Relaxed point defects in ScMg3N3 (P63/mmc)

Each is one defect in a periodic cell, named by the atoms that it adds and removes. Nearby atoms may have rearranged, and its site needn't be the most stable one. Unless it was free, the lattice is the bulk crystal's, which may come from another functional.

Sn in place of one Sc atom (Mg54N54Sc17Sn, charge -1), loosely relaxed in HSE06:
126
Lattice="10.0955 0 0 5.0478 8.743 0 0 0 17.2565" pbc="T T T"
Sn 0.001 0.001 -0.001
Sc 3.389 0.007 -0.002
Sc 6.705 0.008 0.008
Sc 8.39 2.939 0.001
Sc 6.732 5.811 0.005
Sc 10.093 5.84 0.022
Sc 13.444 5.811 0.007
N 5.037 0.983 1.273
N 3.364 3.88 1.268
N 6.728 3.891 1.267
N 10.09 3.883 1.29
N 8.409 6.802 1.292
N 11.758 6.793 1.294
N 1.787 1.028 1.355
N 8.281 1.024 1.375
N 5.033 6.666 1.381
Mg 10.089 1.936 2.212
Mg 3.409 1.975 2.245
Mg 6.663 1.98 2.244
Mg 5.04 4.787 2.248
Mg 11.784 4.845 2.241
Mg 8.398 4.853 2.241
Mg 6.724 7.772 2.217
Mg 10.086 7.791 2.244
Mg 13.447 7.767 2.216
Mg 1.684 0.977 4.241
Mg 8.389 0.978 4.223
Mg 5.039 6.786 4.22
N 3.364 1.949 4.333
N 10.084 1.934 4.305
N 6.709 1.952 4.332
Mg 10.089 3.877 4.293
N 5.04 4.843 4.335
N 8.411 4.86 4.325
N 11.767 4.857 4.324
Mg 8.401 6.805 4.297
Mg 11.774 6.802 4.294
N 6.716 7.773 4.307
N 10.087 7.77 4.327
N 13.456 7.773 4.308
Mg 5.039 0.97 4.353
Mg 3.354 3.889 4.359
Mg 6.73 3.891 4.359
Mg 3.344 1.937 6.398
Mg 6.738 1.934 6.394
Mg 10.086 1.929 6.375
Mg 5.042 4.877 6.398
Mg 8.418 4.865 6.403
Mg 11.761 4.863 6.4
Mg 6.708 7.775 6.374
Mg 10.092 7.763 6.404
Mg 13.469 7.78 6.373
N 5.04 0.975 7.35
N 6.724 3.885 7.347
N 1.673 0.967 7.36
N 8.408 0.971 7.367
N 3.358 3.889 7.351
N 10.09 3.882 7.358
N 5.04 6.804 7.37
N 8.402 6.805 7.358
N 11.78 6.801 7.36
Sc 3.354 0.004 8.631
Sc 6.737 0.003 8.627
Sc 10.094 0.005 8.629
Sc 5.043 2.917 8.617
Sc 8.415 2.911 8.628
Sc 11.766 2.906 8.625
Sc 6.722 5.836 8.628
Sc 10.091 5.836 8.641
Sc 13.463 5.841 8.632
N 3.36 1.948 9.9
N 6.736 1.945 9.899
N 10.095 1.948 9.892
N 5.048 4.868 9.903
N 8.413 4.864 9.91
N 11.775 4.86 9.906
N 6.727 7.777 9.891
N 10.096 7.776 9.91
N 13.461 7.782 9.898
Mg 1.668 0.97 10.884
Mg 5.048 0.986 10.857
Mg 8.429 0.975 10.887
Mg 3.373 3.888 10.858
Mg 6.72 3.884 10.858
Mg 10.094 3.874 10.866
Mg 5.048 6.822 10.884
Mg 8.397 6.816 10.865
Mg 11.79 6.811 10.863
N 1.681 0.98 12.95
N 5.051 0.98 12.934
N 3.369 3.894 12.934
N 6.726 3.891 12.936
N 10.095 3.909 12.927
Mg 8.406 4.861 12.905
Mg 11.781 4.863 12.907
N 8.423 6.8 12.927
N 11.769 6.803 12.927
Mg 10.094 7.781 12.909
N 8.422 0.978 12.955
Mg 3.364 1.948 12.96
Mg 6.737 1.946 12.965
Mg 10.098 1.967 13.045
Mg 5.047 4.872 12.962
N 5.049 6.816 12.954
Mg 6.742 7.775 13.031
Mg 13.45 7.773 13.018
Mg 1.697 0.985 15.041
Mg 5.052 0.956 15.016
Mg 8.414 0.975 15.048
Mg 3.351 3.906 15.016
Mg 6.74 3.899 15.02
Mg 10.094 3.964 15.015
Mg 5.045 6.809 15.046
Mg 8.469 6.774 15.015
Mg 11.725 6.775 15.016
N 10.11 2.082 15.877
N 6.847 7.727 15.888
N 13.35 7.717 15.908
N 6.726 1.949 15.966
N 3.384 1.959 15.966
N 5.046 4.862 15.968
N 8.409 4.863 15.997
N 11.771 4.869 15.995
N 10.097 7.764 15.99
Sc 5.039 2.914 17.245
Sc 11.787 2.935 17.254
